Relaxed structures from a DFT study of F on O's site in amorphous InGaZnO4

They can include metastable forms and reference structures, such as a clean host or a free molecule. Learned potentials proposed many of the starting structures, and made any amorphous part.

A periodic cell (FGa24In24O95Zn24, charge +1), relaxed in r2SCAN:
168
Lattice="12.9229 0 0 0 12.9229 0 0 0 12.9229" pbc="T T T"
Ga 11.224 1.858 0.03
O 5.79 0.706 0.12
O 9.696 2.84 0.135
O 8.51 8.301 0.093
Ga 6.983 4.999 0.242
Ga 12.032 11.422 0.513
O 8.806 5.453 0.649
In 3.795 0.478 0.73
O 1.58 3.987 0.668
O 10.749 12.917 0.686
O 11.185 9.882 0.793
Ga 9.644 7.053 0.999
O 6.421 10.438 0.976
Ga 3.356 4.171 1.222
O 4.687 8.165 1.31
In 6.774 8.394 1.256
O 3.412 11.087 1.323
O 8.019 12.841 1.424
O 0.396 11.958 1.593
O 12.069 2.252 1.685
O 6.889 3.763 1.693
Ga 1.748 6.96 1.846
Ga 0.312 0.847 1.938
Zn 6.597 1.126 1.865
In 9.165 3.813 1.945
In 12.812 4.336 1.935
O 2.154 0.944 2.093
Ga 5.164 11.049 2.109
O 3.207 5.872 2.164
Ga 9.612 12.845 2.228
O 4.991 12.823 2.512
O 10.367 7.603 2.572
Zn 2.13 11.772 2.572
O 2.225 8.541 2.688
Zn 10.893 9.48 2.679
O 3.707 3.346 2.846
O 0.355 6.264 2.823
O 7.232 7.174 2.798
O 10.951 4.433 2.93
Ga 4.045 8.408 2.983
O 10.329 11.461 3.223
O 9.577 1.471 3.308
O 4.917 9.952 3.536
Ga 6.717 3.681 3.596
O 12.7 0.755 3.744
O 6.534 1.818 3.709
O 0.489 3.441 3.848
Zn 3.888 5.125 3.822
Zn 11.105 6.287 3.788
In 2.217 2.311 3.927
In 11.4 2.416 3.89
O 8.472 4.216 3.897
O 12.268 9.74 4.107
Zn 1.312 9.353 4.202
Ga 6.367 6.693 4.293
O 1.643 11.272 4.29
Zn 5.107 0.594 4.367
O 5.721 4.956 4.381
O 4.596 7.4 4.404
In 12.423 11.859 4.606
Zn 0.981 6.295 4.747
O 8.014 9.812 4.71
Zn 8.181 1.31 4.768
Zn 9.234 11.28 4.839
O 3.319 0.982 4.924
Zn 6.066 10.205 5.063
O 2.742 5.51 5.374
O 10.298 7.611 5.424
O 12.2 5.695 5.453
O 1.548 7.997 5.583
O 5.12 12.008 5.616
Zn 9.236 3.988 5.652
Ga 8.607 8.36 5.664
Zn 11.597 8.981 5.715
O 11.042 2.963 5.884
Zn 12.872 3.91 5.921
O 7.184 7.194 5.855
Zn 3.415 7.379 5.922
O 8.162 12.593 5.877
O 7.819 2.726 6.027
In 2.786 12.196 5.96
O 10.851 11.685 6.068
O 1.779 3.016 6.269
O 0.666 12.745 6.412
Ga 2.926 4.376 6.812
Zn 10.956 6.259 6.835
O 2.546 10.373 6.873
O 5.944 9.845 6.983
Zn 6.489 12.009 6.967
O 4.585 3.758 7.319
Zn 1.272 9.025 7.274
O 9.685 4.853 7.412
O 12.325 9.593 7.361
O 8.687 8.789 7.481
In 9.4 12.422 7.626
In 1.044 1.591 7.694
Ga 7.677 2.21 7.731
O 4.157 7.738 7.696
Zn 4.161 9.881 7.666
O 2.962 0.586 7.849
In 6.61 8.058 7.824
In 12.374 11.696 7.764
O 6.289 1.001 7.971
O 12.826 3.551 8.039
O 9.293 1.479 8.239
In 10.87 2.842 8.158
O 2.334 5.366 8.272
In 4.454 1.959 8.354
O 11.332 7.202 8.434
O 12.065 0.92 8.469
In 10.403 9.112 8.632
Zn 5.784 4.633 8.656
O 7.6 11.774 8.676
O 6.919 6.204 8.76
O 7.514 3.601 8.934
Ga 8.555 5.172 8.857
Ga 2.995 6.989 8.92
O 10.573 11.248 8.883
O 1.463 8.038 8.993
Zn 0.811 4.642 9.269
O 4.049 10.836 9.354
O 0.835 11.747 9.51
Ga 12.715 7.507 9.591
In 2.89 12.545 9.82
Ga 6.491 12.904 9.771
O 6.359 8.791 9.939
O 1.586 1.504 10.017
O 4.723 3.535 10.017
O 4.758 0.768 10.109
O 10.307 3.74 10.057
Zn 7.961 10.478 10.12
O 9.078 8.897 10.294
In 12.619 0.503 10.45
O 11.912 8.958 10.422
O 12.815 5.923 10.52
O 8.98 5.966 10.46
O 3.814 6.507 10.495
Ga 5.14 10.041 10.572
Zn 0.191 10.369 10.618
O 7.439 1.158 10.819
In 8.78 2.697 11.049
O 1.889 4.331 10.962
Ga 3.728 4.715 10.96
In 7.632 7.433 11.008
O 6.325 11.41 11.017
O 10.539 1.148 11.154
In 10.775 5.388 11.398
In 5.626 2.214 11.597
O 11.864 11.66 11.59
O 7.058 3.751 11.82
O 3.97 9.273 11.788
O 8.917 11.134 11.837
Ga 10.086 12.434 11.761
In 1.744 2.444 11.941
O 2.874 12.299 11.942
In 10.296 9.138 11.988
Ga 0.856 5.437 12.19
F 1.191 9.997 12.34
O 0.042 1.369 12.368
O 6.345 6.693 12.538
In 4.074 7.169 12.547
O 10.861 7.157 12.512
Ga 2.942 10.569 12.553
O 3.653 2.393 12.729
O 4.272 4.983 12.715
O 12.194 4.651 12.782
Zn 7.173 11.914 12.813
O 1.8 6.874 12.9

A periodic cell (FGa24In24O95Zn24, charge +1), relaxed in HSE06:
168
Lattice="12.9229 0 0 0 12.9229 0 0 0 12.9229" pbc="T T T"
Ga 11.224 1.853 0.033
O 5.77 0.723 0.118
O 8.504 8.304 0.093
O 9.702 2.837 0.154
Ga 6.998 5.001 0.233
Ga 12.033 11.425 0.515
O 8.813 5.464 0.648
In 3.788 0.482 0.721
O 1.569 3.993 0.664
O 10.756 12.911 0.691
O 11.201 9.878 0.772
Ga 9.65 7.063 0.988
O 6.421 10.429 0.994
Ga 3.334 4.193 1.227
O 4.699 8.136 1.306
In 6.776 8.393 1.259
O 3.414 11.082 1.321
O 8.026 12.852 1.395
O 0.419 11.97 1.553
O 12.083 2.237 1.678
O 6.911 3.787 1.691
Ga 1.741 6.955 1.846
Zn 6.594 1.109 1.861
In 9.172 3.838 1.937
In 12.814 4.316 1.933
Ga 0.311 0.836 1.967
O 2.152 0.941 2.102
Ga 5.154 11.042 2.111
O 3.198 5.875 2.174
Ga 9.603 12.83 2.223
O 4.983 12.816 2.5
O 10.386 7.6 2.555
Zn 2.13 11.773 2.569
O 2.228 8.532 2.684
Zn 10.88 9.492 2.67
O 3.688 3.358 2.841
O 0.361 6.24 2.824
O 7.237 7.209 2.812
O 10.962 4.412 2.921
Ga 4.048 8.393 2.972
O 10.269 11.419 3.193
O 9.586 1.431 3.324
O 4.916 9.935 3.528
Ga 6.734 3.677 3.584
O 12.644 0.717 3.736
O 6.529 1.819 3.7
O 0.485 3.394 3.836
Zn 3.9 5.13 3.828
Zn 11.138 6.282 3.764
In 2.229 2.312 3.915
In 11.388 2.4 3.884
O 8.492 4.18 3.891
O 12.27 9.767 4.108
Zn 1.308 9.355 4.189
Ga 6.371 6.699 4.292
O 1.653 11.277 4.295
Zn 5.092 0.59 4.357
O 5.742 4.959 4.356
O 4.594 7.386 4.394
O 8.009 9.816 4.741
In 12.456 11.856 4.657
Zn 8.177 1.315 4.766
Zn 0.986 6.295 4.761
Zn 9.232 11.286 4.837
O 3.304 0.981 4.925
Zn 6.056 10.198 5.07
O 2.745 5.495 5.383
O 10.3 7.631 5.428
O 12.203 5.689 5.452
O 1.555 8.004 5.576
O 5.122 12.008 5.615
Zn 9.241 3.966 5.664
Ga 8.607 8.361 5.672
Zn 11.591 9.007 5.714
O 11.042 2.949 5.875
Zn 12.853 3.891 5.919
O 7.18 7.204 5.853
Zn 3.418 7.369 5.919
O 8.172 12.597 5.885
O 7.813 2.722 6.031
In 2.788 12.2 5.97
O 10.859 11.691 6.066
O 1.758 3.013 6.29
O 0.668 12.739 6.432
Ga 2.908 4.366 6.822
Zn 10.948 6.269 6.829
O 2.556 10.391 6.885
O 5.938 9.835 6.995
Zn 6.497 12.021 6.962
O 4.558 3.741 7.337
Zn 1.277 9.035 7.267
O 9.69 4.852 7.423
O 12.334 9.616 7.356
O 8.692 8.775 7.491
In 9.404 12.431 7.62
In 1.043 1.586 7.709
Ga 7.678 2.211 7.734
O 4.133 7.738 7.7
Zn 4.158 9.873 7.691
In 6.627 8.065 7.828
In 12.372 11.7 7.781
O 2.962 0.595 7.858
O 6.29 1.008 7.976
O 12.809 3.538 8.058
O 9.304 1.485 8.215
In 10.863 2.849 8.177
O 2.325 5.366 8.275
In 4.458 1.951 8.362
O 11.342 7.23 8.418
O 12.071 0.918 8.482
In 10.402 9.115 8.634
Zn 5.778 4.627 8.651
O 6.91 6.205 8.729
O 7.61 11.793 8.678
Ga 8.537 5.178 8.849
O 7.506 3.61 8.915
Ga 2.982 6.987 8.923
O 10.564 11.243 8.859
O 1.454 8.034 8.988
Zn 0.799 4.649 9.268
O 4.047 10.834 9.378
O 0.833 11.756 9.516
Ga 12.709 7.52 9.59
In 2.894 12.546 9.824
Ga 6.5 12.912 9.775
O 6.375 8.787 9.946
O 1.593 1.497 10.018
O 4.716 3.537 10.032
O 4.763 0.766 10.103
O 10.293 3.733 10.082
Zn 7.977 10.492 10.118
O 9.088 8.905 10.298
O 8.976 5.976 10.445
O 11.91 8.97 10.418
In 12.623 0.51 10.45
O 12.803 5.933 10.516
O 3.794 6.504 10.5
Ga 5.158 10.039 10.574
Zn 0.194 10.376 10.63
O 7.43 1.182 10.809
O 1.876 4.335 10.967
Ga 3.715 4.714 10.966
In 7.65 7.444 11.019
O 6.338 11.411 11.013
In 8.782 2.694 11.086
O 10.526 1.146 11.168
In 10.774 5.394 11.385
In 5.622 2.213 11.593
O 11.877 11.679 11.595
O 7.059 3.738 11.83
O 4.003 9.275 11.801
O 8.934 11.135 11.835
Ga 10.099 12.433 11.776
In 1.743 2.453 11.929
O 2.894 12.292 11.941
In 10.297 9.14 11.983
Ga 0.846 5.444 12.192
O 0.027 1.416 12.324
F 1.225 9.979 12.32
O 6.356 6.684 12.525
In 4.08 7.166 12.54
O 10.839 7.162 12.486
Ga 2.963 10.567 12.55
O 3.634 2.383 12.716
O 4.251 4.99 12.717
O 12.184 4.687 12.792
Zn 7.178 11.891 12.818
O 1.799 6.868 12.905

A periodic cell (FGa24In24O95Zn24, charge -1), relaxed in r2SCAN:
168
Lattice="12.9229 0 0 0 12.9229 0 0 0 12.9229" pbc="T T T"
O 5.834 0.674 0.097
Ga 11.22 1.956 0.087
O 8.512 8.341 0.062
O 9.69 2.933 0.167
Ga 7.028 5.021 0.193
Ga 12.911 10.461 0.358
In 3.788 0.4 0.607
O 8.856 5.524 0.605
O 1.568 4.03 0.652
O 11.104 10.139 0.669
O 6.429 10.422 0.932
O 10.952 0.202 0.975
Ga 9.688 7.134 0.963
F 0.323 8.744 1.238
O 3.346 11.058 1.196
Ga 3.276 4.394 1.274
O 4.719 8.126 1.302
In 6.798 8.384 1.258
O 8.119 12.825 1.438
Ga 0.091 0.618 1.633
O 0.384 11.689 1.628
O 12.118 2.364 1.708
O 6.933 3.841 1.674
Ga 1.569 7.223 1.801
O 2.022 0.866 1.872
Zn 6.6 1.002 1.859
In 9.181 3.929 1.968
In 12.825 4.388 1.967
Ga 5.07 10.967 1.991
O 3.062 6.013 2.246
Ga 9.683 12.873 2.325
O 4.944 12.756 2.448
O 10.394 7.71 2.529
Zn 2.123 11.766 2.535
Zn 10.99 9.593 2.565
O 3.613 3.393 2.788
O 0.307 6.327 2.85
O 7.236 7.169 2.816
O 2.311 8.575 2.834
O 10.952 4.514 2.964
Ga 4.095 8.307 2.994
O 10.328 11.444 3.292
O 9.594 1.478 3.408
O 4.962 9.902 3.463
O 12.708 0.695 3.564
In 2.104 2.159 3.632
Ga 6.706 3.664 3.55
O 6.511 1.797 3.66
Zn 3.814 5.113 3.844
Zn 11.149 6.376 3.759
In 11.465 2.398 3.856
O 0.508 3.453 3.882
O 8.442 4.236 3.913
O 12.302 9.759 4.104
Zn 5.04 0.573 4.291
O 5.677 4.925 4.323
Ga 6.383 6.643 4.309
Zn 1.357 9.419 4.265
O 1.673 11.331 4.303
O 4.649 7.396 4.472
In 12.416 11.88 4.581
Zn 0.992 6.338 4.746
O 8.006 9.79 4.721
O 3.25 1.017 4.819
Zn 8.153 1.304 4.772
Zn 9.231 11.248 4.879
Zn 6.045 10.205 5.014
O 2.725 5.532 5.407
O 10.31 7.583 5.405
O 12.237 5.708 5.491
Zn 9.272 3.946 5.635
O 1.544 8.029 5.635
Ga 8.61 8.326 5.646
O 5.078 12.027 5.585
Zn 11.624 8.948 5.67
O 11.063 2.952 5.865
Zn 12.888 3.909 5.93
O 7.208 7.142 5.868
Zn 3.406 7.393 5.938
O 8.136 12.584 5.87
O 7.814 2.725 6.018
In 2.748 12.263 5.958
O 10.849 11.747 6.073
O 1.733 3.025 6.384
O 0.624 12.793 6.417
Ga 2.881 4.381 6.834
Zn 10.977 6.243 6.854
O 5.936 9.858 6.937
O 2.534 10.438 6.912
Zn 6.464 12.02 6.932
O 4.556 3.789 7.327
Zn 1.269 9.074 7.313
O 12.306 9.6 7.323
O 9.694 4.836 7.431
O 8.695 8.759 7.461
In 9.399 12.463 7.614
Ga 7.637 2.226 7.727
O 4.141 7.772 7.709
Zn 4.163 9.912 7.663
O 2.94 0.622 7.84
In 0.988 1.609 7.77
In 6.611 8.099 7.831
In 12.362 11.697 7.781
O 6.248 1.011 7.924
O 12.764 3.577 8.097
O 9.26 1.508 8.249
In 10.839 2.857 8.191
O 2.3 5.403 8.283
In 4.436 1.988 8.359
O 11.339 7.222 8.445
O 12.018 0.903 8.538
In 10.412 9.127 8.6
O 7.592 11.81 8.649
Zn 5.745 4.675 8.657
O 6.9 6.233 8.747
Ga 8.515 5.185 8.841
O 10.53 11.237 8.849
O 7.457 3.642 8.877
Ga 2.985 7.011 8.93
O 1.464 8.077 9.032
Zn 0.788 4.668 9.285
O 4.157 10.9 9.329
O 0.848 11.679 9.471
Ga 12.705 7.543 9.626
Ga 6.446 12.891 9.745
In 2.871 12.53 9.775
O 6.267 8.738 9.942
O 1.504 1.482 10.039
O 4.711 3.563 10.023
O 4.737 0.768 10.088
O 10.295 3.684 10.136
Zn 8.147 10.688 10.168
O 9.055 8.975 10.258
O 8.994 6.019 10.41
O 11.974 9.051 10.409
In 12.585 0.424 10.529
O 12.799 5.946 10.533
O 3.804 6.491 10.49
Ga 5.155 10.065 10.615
O 7.375 1.208 10.726
Zn 0.475 10.308 10.769
O 1.865 4.314 10.969
Ga 3.7 4.706 10.996
In 7.629 7.485 10.975
O 6.405 11.402 11.017
In 8.833 2.563 11.126
O 10.575 1.007 11.385
In 10.726 5.385 11.427
In 5.633 2.221 11.59
O 12.129 11.624 11.716
O 7.1 3.736 11.81
O 3.9 9.318 11.77
In 10.295 9.197 11.933
O 9.055 11.22 11.893
O 2.845 12.281 11.865
In 1.745 2.421 11.975
Ga 0.845 5.448 12.195
Ga 10.469 12.238 12.307
Ga 2.594 10.511 12.444
O 0.084 1.334 12.499
O 6.366 6.697 12.504
In 4.058 7.235 12.5
O 10.873 7.22 12.451
O 3.681 2.325 12.614
O 4.248 5.028 12.742
O 12.169 4.702 12.805
Zn 7.276 11.887 12.822
O 1.828 6.874 12.871

A periodic cell (FGa24In24O95Zn24, charge -1), relaxed in HSE06:
168
Lattice="12.9229 0 0 0 12.9229 0 0 0 12.9229" pbc="T T T"
O 5.818 0.688 0.095
Ga 11.215 1.942 0.094
O 8.504 8.342 0.062
O 9.687 2.916 0.194
Ga 7.037 5.021 0.191
Ga 0.004 10.458 0.345
In 3.787 0.395 0.593
O 8.859 5.529 0.608
O 11.126 10.126 0.645
O 1.558 4.034 0.657
O 6.428 10.413 0.949
O 10.953 0.191 0.972
Ga 9.688 7.138 0.952
F 0.342 8.74 1.222
O 3.353 11.063 1.197
Ga 3.256 4.422 1.281
O 4.726 8.104 1.296
In 6.794 8.381 1.258
O 8.12 12.83 1.43
Ga 0.086 0.611 1.636
O 0.399 11.694 1.6
O 12.119 2.353 1.706
O 6.949 3.864 1.678
Ga 1.569 7.217 1.806
O 2.021 0.868 1.871
Zn 6.596 0.991 1.856
In 9.187 3.948 1.964
In 12.821 4.373 1.965
Ga 5.068 10.967 1.998
O 3.062 6.022 2.259
Ga 9.682 12.864 2.319
O 4.94 12.754 2.441
O 10.404 7.708 2.511
Zn 2.119 11.778 2.532
Zn 10.978 9.605 2.558
O 3.599 3.41 2.781
O 0.314 6.309 2.847
O 7.233 7.199 2.825
O 2.314 8.57 2.831
O 10.959 4.504 2.952
Ga 4.096 8.3 2.983
O 10.287 11.417 3.269
O 9.606 1.445 3.422
Ga 6.721 3.664 3.546
O 4.964 9.891 3.458
O 12.67 0.665 3.551
In 2.119 2.162 3.606
O 6.506 1.801 3.656
Zn 11.167 6.373 3.74
In 11.464 2.379 3.848
O 0.507 3.417 3.87
O 8.461 4.204 3.907
Zn 3.827 5.116 3.853
O 12.302 9.785 4.107
Zn 5.026 0.573 4.286
O 5.697 4.93 4.308
Ga 6.382 6.654 4.308
Zn 1.357 9.426 4.254
O 1.676 11.341 4.305
O 4.641 7.386 4.461
In 12.434 11.884 4.609
O 8.006 9.796 4.748
O 3.231 1.015 4.813
Zn 8.151 1.311 4.769
Zn 0.993 6.335 4.756
Zn 9.227 11.259 4.874
Zn 6.04 10.203 5.021
O 2.726 5.518 5.418
O 10.314 7.601 5.406
O 12.239 5.701 5.492
Zn 9.284 3.922 5.643
O 1.544 8.035 5.629
O 5.08 12.031 5.586
Ga 8.612 8.328 5.651
Zn 11.626 8.969 5.67
O 11.068 2.937 5.851
Zn 12.87 3.891 5.927
O 7.205 7.157 5.862
Zn 3.403 7.385 5.935
O 8.144 12.59 5.877
O 7.811 2.724 6.022
In 2.741 12.271 5.962
O 10.855 11.758 6.07
O 1.707 3.027 6.421
O 0.623 12.792 6.433
Ga 2.865 4.374 6.848
Zn 10.971 6.249 6.848
O 5.935 9.85 6.949
O 2.546 10.45 6.905
Zn 6.469 12.038 6.931
O 4.53 3.771 7.343
Zn 1.275 9.087 7.306
O 12.312 9.621 7.324
O 9.7 4.832 7.444
O 8.702 8.744 7.469
In 9.401 12.47 7.605
Ga 7.641 2.229 7.729
O 4.115 7.775 7.712
Zn 4.161 9.908 7.679
In 0.983 1.603 7.79
In 6.628 8.108 7.835
In 12.356 11.706 7.79
O 2.938 0.63 7.853
O 6.251 1.021 7.93
O 12.743 3.561 8.124
O 9.271 1.513 8.221
In 10.832 2.861 8.223
O 2.293 5.404 8.291
In 4.44 1.978 8.365
O 11.347 7.244 8.43
O 12.025 0.898 8.558
In 10.41 9.13 8.601
Zn 5.739 4.666 8.651
O 6.891 6.232 8.71
O 7.602 11.83 8.655
Ga 8.497 5.196 8.828
O 10.518 11.232 8.823
O 7.453 3.65 8.861
Ga 2.972 7.012 8.934
O 1.454 8.077 9.027
Zn 0.782 4.668 9.288
O 4.151 10.892 9.348
O 0.854 11.693 9.461
Ga 12.7 7.551 9.621
In 2.877 12.529 9.779
Ga 6.459 12.898 9.756
O 6.282 8.729 9.949
O 1.504 1.478 10.05
O 4.705 3.565 10.035
O 4.747 0.765 10.081
O 10.282 3.675 10.168
Zn 8.165 10.703 10.169
O 9.064 8.982 10.262
O 8.985 6.023 10.398
O 11.969 9.052 10.406
In 12.597 0.43 10.538
O 12.791 5.955 10.529
O 3.783 6.489 10.495
Ga 5.168 10.06 10.615
O 7.376 1.229 10.722
Zn 0.47 10.314 10.74
O 1.854 4.314 10.979
Ga 3.689 4.705 11.001
In 7.646 7.495 10.989
O 6.418 11.398 11.015
In 8.828 2.568 11.168
O 10.579 1.009 11.394
In 10.73 5.394 11.408
In 5.625 2.219 11.586
O 12.14 11.633 11.704
O 7.094 3.722 11.826
O 3.919 9.313 11.776
In 10.299 9.197 11.928
O 9.073 11.219 11.896
O 2.866 12.269 11.859
In 1.739 2.427 11.975
Ga 0.837 5.452 12.197
Ga 10.486 12.238 12.299
O 10.847 7.22 12.426
Ga 2.615 10.507 12.447
O 0.082 1.349 12.494
O 6.376 6.688 12.494
In 4.058 7.232 12.495
O 3.666 2.306 12.592
O 4.228 5.033 12.744
O 12.162 4.729 12.808
Zn 7.29 11.862 12.833
O 1.834 6.859 12.881
